Relaxed structures: I-42d ZnGeAs2(101) on Cmc21 SrBi2Ta2O9(110)

2 cells of ZnGeAs2(101) on 1 of SrBi2Ta2O9(110), with [010] along [001]; the film is strained by +1.3% and −2.4% in the plane and +0.8% along its normal. The learned potential PET-MAD placed the film on the substrate, for up to three pairs of terminations. DFT then relaxed up to 6 Å on each side of the interface, with the rest of the substrate held and the rest of the film rigid, and the same atoms of each slab alone.

The interface (40 As, 16 Bi, 20 Ge, 72 O, 8 Sr, 16 Ta and 20 Zn atoms), relaxed in r2SCAN+rVV10:
192
Lattice="5.518 0 0 0 12.6828 0 0 0 61.44" pbc="T T F"
O 4.384 2.935 6.891
Bi 5.144 12.446 7.794
O 4.402 6.857 7.867
O 2.932 0.794 8.02
O 2.576 4.728 8.045
Ta 3.066 2.692 8.111
Sr 0.105 4.697 8.16
O 3.942 10.881 8.523
O 1.067 10.964 8.535
Ta 3.025 6.511 9
O 1.325 2.687 9.317
O 4.146 2.891 9.599
Bi 5.328 9.42 9.6
O 2.636 8.227 9.654
O 5.325 0.382 9.795
Bi 2.518 11.798 9.891
O 1.29 5.866 10.08
O 4.091 5.793 10.358
Ta 0.131 2.049 10.714
O 1.242 10.315 11.145
O 4.011 10.302 11.19
Sr 2.751 3.953 11.295
O 0.146 3.862 11.505
Ta 0.133 6.027 11.619
O 0.121 7.863 11.723
O 1.548 1.545 11.934
Bi 2.526 8.796 12.013
O 4.291 1.6 12.134
O 1.605 5.697 12.872
Bi 5.305 11.14 12.963
O 4.364 5.646 13.102
Ta 2.833 1.266 13.43
O 2.911 12.071 13.359
O 2.891 3.369 13.657
O 1.296 9.641 13.818
Sr 0.034 3.321 13.87
O 4.055 9.617 13.925
Ta 2.833 5.368 14.347
O 1.41 1.364 14.773
O 4.169 1.327 14.937
O 2.911 7.098 15.083
Bi 5.305 8.108 15.12
Bi 2.546 10.609 15.337
O 0.152 11.62 15.374
O 1.41 4.707 15.52
O 4.169 4.671 15.685
Ta 0.073 0.667 16.11
O 1.296 9.101 16.532
Sr 2.792 2.714 16.587
O 4.055 9.077 16.639
O 0.132 2.666 16.801
Ta 0.073 4.769 17.027
O 0.152 6.647 17.098
O 1.605 0.389 17.355
Bi 2.546 7.578 17.494
O 4.364 0.338 17.585
O 1.605 4.49 18.272
Bi 5.305 9.933 18.363
O 4.364 4.439 18.502
Ta 2.833 0.059 18.83
O 2.911 10.864 18.759
O 2.891 2.162 19.056
O 1.296 8.434 19.218
Sr 0.034 2.114 19.27
O 4.055 8.41 19.325
Ta 2.833 4.161 19.747
O 1.41 0.157 20.172
O 4.169 0.12 20.337
O 2.911 5.891 20.483
Bi 5.305 6.901 20.52
Bi 2.546 9.402 20.737
O 0.152 10.413 20.774
O 1.41 3.501 20.92
O 4.169 3.464 21.085
Ta 0.073 12.143 21.51
O 1.296 7.894 21.932
Sr 2.792 1.507 21.987
O 4.055 7.87 22.039
O 0.132 1.459 22.201
Ta 0.073 3.562 22.427
O 0.152 5.44 22.498
O 1.605 11.865 22.755
Bi 2.546 6.371 22.894
O 4.364 11.813 22.985
O 1.591 3.192 23.647
Bi 5.388 8.694 23.74
O 4.396 3.248 23.976
O 2.797 9.662 24.054
Ta 2.854 11.487 24.215
O 2.973 0.967 24.519
Sr 0.017 0.891 24.612
O 1.3 7.218 24.552
O 4.095 7.213 24.668
Ta 2.832 2.993 25.136
O 1.326 11.69 25.521
O 2.591 4.729 25.713
Bi 5.428 5.695 25.84
O 3.98 11.433 25.835
O 0.276 9.241 26.148
Bi 2.66 8.16 26.178
O 1.349 2.215 26.287
O 3.878 2.549 26.807
Ta 0.133 10.976 26.816
O 1.281 6.742 27.225
O 5.33 0.405 27.323
O 4.054 6.544 27.36
Sr 2.754 0.243 27.486
Ta 0.077 2.361 27.67
O 0.328 4.256 27.717
Bi 2.518 5.137 28.241
O 1.266 11.091 28.273
Zn 5.391 7.554 28.579
As 3.961 9.437 28.838
O 0.911 2.129 29.364
Zn 0.06 11.048 29.881
As 4.138 0.298 30.313
As 1.447 6.788 30.285
Ge 2.925 8.668 30.876
Ge 0.058 2.083 31.021
As 4.228 4.123 31.221
As 1.474 10.423 31.688
Ge 0.109 5.911 32.141
Ge 2.85 12.335 32.224
As 4.27 7.857 32.749
As 1.552 1.597 32.845
Zn 3.008 3.514 33.299
Zn 0.055 9.754 33.506
As 1.528 5.336 34.036
As 4.283 11.722 34.083
Zn 0.136 0.953 34.706
Zn 2.874 7.268 34.669
As 4.271 2.842 35.33
As 1.512 9.184 35.33
Ge 0.125 4.757 35.956
Ge 2.884 11.098 35.956
As 1.505 0.323 36.594
As 4.264 6.664 36.594
Ge 2.888 2.23 37.232
Ge 0.129 8.571 37.232
As 1.511 4.141 37.854
As 4.271 10.483 37.854
Zn 2.89 6.044 38.505
Zn 0.131 12.386 38.505
As 4.277 1.615 39.135
As 1.518 7.956 39.135
Zn 0.133 3.526 39.766
Zn 2.892 9.868 39.766
As 4.271 5.431 40.412
As 1.512 11.773 40.412
Ge 2.884 1.004 41.039
Ge 0.125 7.346 41.039
As 1.505 2.912 41.676
As 4.264 9.253 41.676
Ge 2.888 4.819 42.315
Ge 0.129 11.16 42.315
As 4.271 0.389 42.937
As 1.511 6.731 42.937
Zn 0.131 2.292 43.587
Zn 2.89 8.633 43.587
As 4.277 4.204 44.218
As 1.518 10.545 44.218
Zn 0.133 6.115 44.849
Zn 2.892 12.457 44.849
As 1.512 1.679 45.495
As 4.271 8.02 45.495
Ge 2.884 3.593 46.121
Ge 0.125 9.935 46.121
As 1.505 5.501 46.759
As 4.264 11.842 46.759
Ge 0.129 1.067 47.397
Ge 2.888 7.408 47.397
As 4.271 2.978 48.02
As 1.511 9.319 48.02
Zn 0.131 4.881 48.67
Zn 2.89 11.222 48.67
As 1.507 0.443 49.305
As 4.284 6.79 49.298
Zn 2.864 2.373 49.91
Zn 0.223 8.614 50.005
As 4.343 10.574 50.492
As 1.518 4.288 50.558
Ge 2.917 6.201 51.238
Ge 0.099 12.529 51.231
As 4.234 1.75 51.808
Ge 2.58 10.06 51.988
As 1.446 7.992 52.1
Ge 0.143 3.647 52.491
As 4.444 5.697 53.114
As 1.313 11.705 53.194
Zn 2.446 1.179 53.343
Zn 2.83 4.298 54.052
As 1.137 2.826 54.565

The strained slab of I-42d ZnGeAs2(101) alone (40 As, 20 Ge and 20 Zn atoms), relaxed in r2SCAN+rVV10:
80
Lattice="5.518 0 0 0 12.6828 0 0 0 40.32" pbc="T T F"
As 3.877 9.314 7.268
Zn 0.051 7.83 7.771
Zn 5.187 10.95 8.509
As 4.051 0.429 8.66
As 1.679 6.456 8.74
Ge 2.894 8.509 9.351
As 4.203 4.154 9.742
Ge 5.319 2.074 9.867
As 1.468 10.397 10.028
Ge 0.142 5.96 10.607
Ge 2.845 12.296 10.628
As 4.275 7.876 11.27
As 1.561 1.557 11.357
Zn 2.967 3.515 11.832
Zn 0.107 9.777 11.934
As 1.522 5.359 12.529
As 4.259 11.701 12.531
Zn 0.098 0.915 13.213
Zn 2.89 7.269 13.16
As 4.272 2.837 13.814
As 1.513 9.178 13.814
Ge 0.126 4.751 14.44
Ge 2.885 11.092 14.44
As 1.506 0.317 15.078
As 4.265 6.659 15.078
Ge 2.888 2.224 15.716
Ge 0.129 8.566 15.716
As 1.512 4.136 16.338
As 4.271 10.477 16.338
Zn 2.89 6.038 16.989
Zn 0.132 12.38 16.989
As 4.277 1.609 17.619
As 1.518 7.951 17.619
Zn 0.133 3.521 18.25
Zn 2.892 9.862 18.25
As 4.272 5.426 18.896
As 1.513 11.767 18.896
Ge 2.885 0.999 19.523
Ge 0.126 7.34 19.523
As 1.506 2.906 20.16
As 4.265 9.248 20.16
Ge 2.888 4.813 20.798
Ge 0.129 11.155 20.798
As 4.271 0.384 21.421
As 1.512 6.725 21.421
Zn 0.132 2.286 22.071
Zn 2.89 8.627 22.071
As 4.277 4.198 22.702
As 1.518 10.54 22.702
Zn 0.133 6.11 23.333
Zn 2.892 12.451 23.333
As 1.513 1.673 23.979
As 4.272 8.014 23.979
Ge 2.885 3.588 24.605
Ge 0.126 9.929 24.605
As 1.506 5.495 25.243
As 4.265 11.837 25.243
Ge 0.129 1.061 25.881
Ge 2.888 7.402 25.881
As 4.271 2.973 26.503
As 1.512 9.314 26.503
Zn 0.132 4.875 27.154
Zn 2.89 11.216 27.154
As 1.508 0.438 27.788
As 4.285 6.784 27.782
Zn 2.865 2.367 28.394
Zn 0.224 8.609 28.488
As 1.518 4.283 29.042
As 4.344 10.569 28.976
Ge 2.918 6.195 29.722
Ge 0.1 12.523 29.715
As 4.234 1.744 30.292
Ge 2.58 10.055 30.472
As 1.447 7.986 30.584
Ge 0.144 3.641 30.975
As 4.444 5.691 31.598
As 1.313 11.699 31.678
Zn 2.446 1.174 31.826
Zn 2.831 4.292 32.535
As 1.138 2.821 33.049

The interface (40 As, 16 Bi, 20 Ge, 72 O, 8 Sr, 16 Ta and 20 Zn atoms), relaxed in r2SCAN+rVV10:
192
Lattice="5.518 0 0 0 12.6828 0 0 0 61.44" pbc="T T F"
O 1.288 2.88 6.87
O 1.29 6.803 7.705
Bi 5.273 12.46 7.722
O 3.264 0.934 7.769
O 3.148 4.703 7.942
Ta 2.679 2.717 8.016
Sr 0.076 4.666 8.135
O 1.182 10.9 8.484
O 4.048 10.924 8.489
Ta 2.616 6.498 8.893
O 4.353 2.807 9.405
O 1.596 2.759 9.53
Bi 5.343 9.416 9.542
O 2.967 8.201 9.585
O 0.129 0.379 9.717
Bi 2.545 11.751 9.874
O 4.311 5.867 10.126
O 1.507 5.699 10.151
Ta 0.049 2.052 10.671
O 1.322 10.308 11.095
O 4.072 10.301 11.153
Sr 2.893 3.949 11.251
O 0.139 3.878 11.485
Ta 0.047 5.983 11.568
O 0.293 7.828 11.613
O 1.54 1.565 11.97
O 4.296 1.582 12.049
Bi 2.533 8.765 12.004
O 1.605 5.697 12.832
Bi 5.305 11.14 12.924
O 4.364 5.646 13.063
O 2.911 12.071 13.32
Ta 2.833 1.266 13.391
O 2.891 3.369 13.617
Sr 0.034 3.321 13.831
O 1.296 9.641 13.779
O 4.055 9.617 13.885
Ta 2.833 5.368 14.308
O 1.41 1.364 14.733
O 4.169 1.327 14.898
O 2.911 7.098 15.043
Bi 5.305 8.108 15.081
Bi 2.546 10.609 15.298
O 0.152 11.62 15.335
O 1.41 4.707 15.48
O 4.169 4.671 15.645
Ta 0.073 0.667 16.071
Sr 2.792 2.714 16.548
O 1.296 9.101 16.493
O 4.055 9.077 16.6
O 0.132 2.666 16.761
Ta 0.073 4.769 16.988
O 0.152 6.647 17.058
O 1.605 0.389 17.316
O 4.364 0.338 17.546
Bi 2.546 7.578 17.455
O 1.605 4.49 18.232
Bi 5.305 9.933 18.324
O 4.364 4.439 18.463
O 2.911 10.864 18.72
Ta 2.833 0.059 18.791
O 2.891 2.162 19.017
Sr 0.034 2.114 19.231
O 1.296 8.434 19.179
O 4.055 8.41 19.285
Ta 2.833 4.161 19.707
O 1.41 0.157 20.133
O 4.169 0.12 20.298
O 2.911 5.891 20.443
Bi 5.305 6.901 20.481
Bi 2.546 9.402 20.697
O 0.152 10.413 20.735
O 1.41 3.501 20.88
O 4.169 3.464 21.045
Ta 0.073 12.143 21.471
Sr 2.792 1.507 21.947
O 1.296 7.894 21.893
O 4.055 7.87 21.999
O 0.132 1.459 22.161
Ta 0.073 3.562 22.388
O 0.152 5.44 22.458
O 1.605 11.865 22.716
Bi 2.546 6.371 22.855
O 4.364 11.813 22.946
O 1.586 3.293 23.67
Bi 5.28 8.729 23.725
O 4.381 3.2 23.874
O 3.039 9.678 24.082
Ta 2.828 11.52 24.191
O 2.853 0.96 24.377
Sr 0.105 0.881 24.609
O 4.079 7.129 24.574
O 1.28 7.204 24.641
Ta 2.823 2.928 25.087
O 4.231 11.762 25.645
O 1.517 11.496 25.652
Bi 5.431 5.742 25.773
O 2.924 4.621 25.878
O 5.243 9.246 26.098
Bi 2.744 8.109 26.22
O 1.574 2.215 26.388
O 4.213 2.208 26.447
Ta 5.447 10.936 26.848
O 4.19 6.738 27.233
O 1.384 6.575 27.355
Sr 2.83 0.168 27.535
O 0.309 0.297 27.504
Ta 0.035 2.241 27.71
O 0.52 4.064 27.897
Bi 2.567 5.014 28.221
O 4.249 11.005 28.259
Zn 5.474 7.585 28.605
As 1.477 9.437 28.848
O 4.553 2.168 29.343
Zn 5.454 11.126 29.889
As 1.336 0.417 30.336
As 3.896 6.796 30.291
Ge 2.578 8.75 30.899
Ge 5.388 2.205 31.012
As 1.22 4.254 31.24
As 3.992 10.551 31.681
Ge 5.327 6.062 32.129
Ge 2.628 12.468 32.248
As 1.185 7.992 32.756
As 3.918 1.732 32.859
Zn 2.454 3.649 33.311
Zn 5.399 9.881 33.51
As 3.94 5.466 34.044
As 1.179 11.846 34.09
Zn 5.33 1.078 34.717
Zn 2.581 7.392 34.673
As 1.188 2.967 35.338
As 3.947 9.309 35.338
Ge 5.334 4.881 35.964
Ge 2.575 11.223 35.964
As 3.955 0.448 36.602
As 1.196 6.789 36.602
Ge 2.572 2.355 37.24
Ge 5.331 8.696 37.24
As 3.948 4.266 37.862
As 1.189 10.608 37.862
Zn 2.57 6.169 38.513
Zn 5.329 12.51 38.513
As 1.183 1.74 39.143
As 3.942 8.081 39.143
Zn 5.327 3.651 39.774
Zn 2.568 9.993 39.774
As 1.188 5.556 40.421
As 3.947 11.898 40.421
Ge 2.575 1.129 41.047
Ge 5.334 7.471 41.047
As 3.955 3.037 41.685
As 1.196 9.378 41.685
Ge 2.572 4.944 42.323
Ge 5.331 11.285 42.323
As 1.189 0.514 42.945
As 3.948 6.855 42.945
Zn 5.329 2.417 43.596
Zn 2.57 8.758 43.596
As 1.183 4.329 44.226
As 3.942 10.67 44.226
Zn 5.327 6.24 44.857
Zn 2.568 12.582 44.857
As 3.947 1.804 45.503
As 1.188 8.145 45.503
Ge 2.575 3.718 46.13
Ge 5.334 10.06 46.13
As 3.955 5.626 46.767
As 1.196 11.967 46.767
Ge 5.331 1.192 47.405
Ge 2.572 7.533 47.405
As 1.189 3.103 48.028
As 3.948 9.444 48.028
Zn 5.329 5.006 48.678
Zn 2.57 11.347 48.678
As 3.952 0.568 49.313
As 1.175 6.915 49.307
Zn 2.595 2.498 49.919
Zn 5.236 8.739 50.013
As 1.117 10.699 50.501
As 3.942 4.413 50.566
Ge 2.542 6.326 51.247
Ge 5.36 12.654 51.239
As 1.226 1.875 51.816
Ge 2.88 10.185 51.996
As 4.013 8.117 52.108
Ge 5.316 3.772 52.499
As 1.016 5.822 53.122
As 4.147 11.829 53.202
Zn 3.014 1.304 53.351
Zn 2.63 4.423 54.06
As 4.323 2.951 54.573

The interface (40 As, 16 Bi, 20 Ge, 72 O, 8 Sr, 16 Ta and 20 Zn atoms), relaxed in r2SCAN+rVV10:
192
Lattice="5.518 0 0 0 12.6828 0 0 0 61.44" pbc="T T F"
O 4.888 2.201 6.517
Bi 0.32 9.381 6.85
O 5.447 12.064 7.36
O 3.933 5.927 7.516
O 0.869 7.466 7.654
Ta 0.062 1.148 7.791
Sr 3.056 3.654 7.758
O 1.656 10.076 8.249
O 0.527 4.237 8.257
O 4.484 9.497 8.395
Ta 5.47 5.964 8.496
O 1.774 1.57 8.631
O 4.438 1.563 9.225
Bi 2.668 8.486 9.303
Bi 5.435 10.914 9.822
O 1.587 6.089 9.959
O 4.462 5.836 10.16
O 2.75 12.109 10.333
Ta 2.801 1.253 10.365
O 2.883 3.492 10.411
Sr 0.026 3.424 10.754
O 1.299 9.51 10.805
O 3.99 9.579 10.912
Ta 2.802 5.403 11.22
O 1.363 1.459 11.639
O 4.122 1.345 11.863
O 2.995 7.088 12.124
Bi 5.258 7.982 12.138
Bi 2.546 10.609 12.27
O 0.152 11.62 12.308
O 1.41 4.707 12.453
O 4.169 4.671 12.618
Ta 0.073 0.667 13.043
Sr 2.792 2.714 13.52
O 1.296 9.101 13.466
O 4.055 9.077 13.572
O 0.132 2.666 13.734
Ta 0.073 4.769 13.96
O 0.152 6.647 14.031
O 1.605 0.389 14.288
Bi 2.546 7.578 14.427
O 4.364 0.338 14.519
O 1.605 4.49 15.205
Bi 5.305 9.933 15.296
O 4.364 4.439 15.435
O 2.911 10.864 15.692
Ta 2.833 0.059 15.763
O 2.891 2.162 15.989
Sr 0.034 2.114 16.203
O 1.296 8.434 16.151
O 4.055 8.41 16.258
Ta 2.833 4.161 16.68
O 1.41 0.157 17.106
O 4.169 0.12 17.27
O 2.911 5.891 17.416
Bi 5.305 6.901 17.453
Bi 2.546 9.402 17.67
O 0.152 10.413 17.707
O 1.41 3.501 17.853
O 4.169 3.464 18.018
Ta 0.073 12.143 18.443
Sr 2.792 1.507 18.92
O 1.296 7.894 18.865
O 4.055 7.87 18.972
O 0.132 1.459 19.134
Ta 0.073 3.562 19.36
O 0.152 5.44 19.431
O 1.605 11.865 19.688
Bi 2.546 6.371 19.827
O 4.364 11.813 19.918
O 1.605 3.283 20.605
Bi 5.305 8.726 20.696
O 4.364 3.232 20.835
O 2.911 9.657 21.092
Ta 2.833 11.535 21.163
O 2.891 0.955 21.389
Sr 0.034 0.907 21.603
O 1.296 7.227 21.551
O 4.055 7.203 21.658
Ta 2.833 2.954 22.08
O 1.41 11.633 22.505
O 4.176 11.552 22.666
O 2.916 4.634 22.885
Bi 5.324 5.778 22.929
Bi 2.55 8.253 23.011
O 0.242 9.192 22.986
O 1.396 2.248 23.285
O 4.182 2.182 23.41
Ta 0.09 10.885 23.827
O 1.344 6.707 24.243
Sr 2.814 0.273 24.344
O 4.11 6.739 24.437
O 0.028 0.071 24.638
Ta 0.024 2.351 24.786
O 0.117 4.171 24.92
O 1.736 10.526 24.961
Bi 2.672 5.353 25.213
O 4.426 10.218 25.213
O 1.525 1.75 25.948
O 4.22 1.965 26.246
Bi 0.266 7.896 26.373
Ta 2.91 10.256 26.504
O 2.227 6.854 26.833
O 3.119 11.998 26.975
Sr 0.18 12.42 27.097
O 1.41 9.537 27.444
Ta 2.633 2.271 27.466
O 4.114 9.1 27.521
O 1.929 3.932 27.635
O 5.032 6.485 27.959
O 1.71 1.117 28.567
Zn 0.429 4.816 28.703
Bi 3.24 7.449 28.65
As 4.579 2.874 29.267
Zn 0.512 1.12 30.155
As 4.635 11.699 30.422
As 1.986 5.417 30.569
Ge 3.354 3.534 31.195
As 4.735 7.934 31.596
Ge 0.378 10.015 31.568
As 1.996 1.666 31.946
Ge 0.626 6.085 32.432
Ge 3.413 12.464 32.423
As 4.752 4.187 33.083
As 2.101 10.512 33.117
Zn 3.454 8.547 33.671
Zn 0.587 2.293 33.79
As 2.028 6.685 34.339
As 4.8 0.329 34.358
Zn 3.404 4.781 34.989
Zn 0.646 11.116 35.015
As 2.038 2.869 35.632
As 4.796 9.21 35.632
Ge 3.409 0.954 36.259
Ge 0.65 7.296 36.259
As 4.789 5.388 36.896
As 2.03 11.729 36.896
Ge 0.654 3.481 37.534
Ge 3.413 9.822 37.534
As 4.796 1.569 38.157
As 2.037 7.911 38.157
Zn 3.415 6.008 38.807
Zn 0.656 12.35 38.807
As 2.043 4.096 39.437
As 4.802 10.437 39.437
Zn 3.417 2.184 40.069
Zn 0.658 8.526 40.069
As 2.038 0.28 40.715
As 4.796 6.621 40.715
Ge 0.65 4.707 41.341
Ge 3.409 11.048 41.341
As 4.789 2.799 41.979
As 2.03 9.14 41.979
Ge 0.654 0.892 42.617
Ge 3.413 7.233 42.617
As 2.037 5.322 43.239
As 4.796 11.663 43.239
Zn 3.415 3.419 43.89
Zn 0.656 9.761 43.89
As 2.043 1.507 44.52
As 4.802 7.848 44.52
Zn 0.658 5.937 45.151
Zn 3.417 12.278 45.151
As 4.796 4.032 45.797
As 2.038 10.373 45.797
Ge 0.65 2.118 46.424
Ge 3.409 8.459 46.424
As 4.789 0.21 47.062
As 2.03 6.551 47.062
Ge 3.413 4.644 47.699
Ge 0.654 10.986 47.699
As 2.037 2.733 48.322
As 4.796 9.074 48.322
Zn 3.415 0.83 48.972
Zn 0.656 7.171 48.972
As 4.809 5.263 49.601
As 2.032 11.609 49.607
Zn 3.389 9.679 50.213
Zn 0.749 3.438 50.307
As 4.868 1.478 50.795
As 2.043 7.764 50.86
Ge 3.442 5.851 51.541
Ge 0.624 12.206 51.533
As 4.759 10.302 52.11
Ge 3.105 1.992 52.29
As 1.972 4.06 52.403
Ge 0.669 8.405 52.793
As 4.969 6.356 53.416
As 1.838 0.347 53.496
Zn 2.971 10.873 53.645
Zn 3.355 7.755 54.354
As 1.662 9.226 54.867
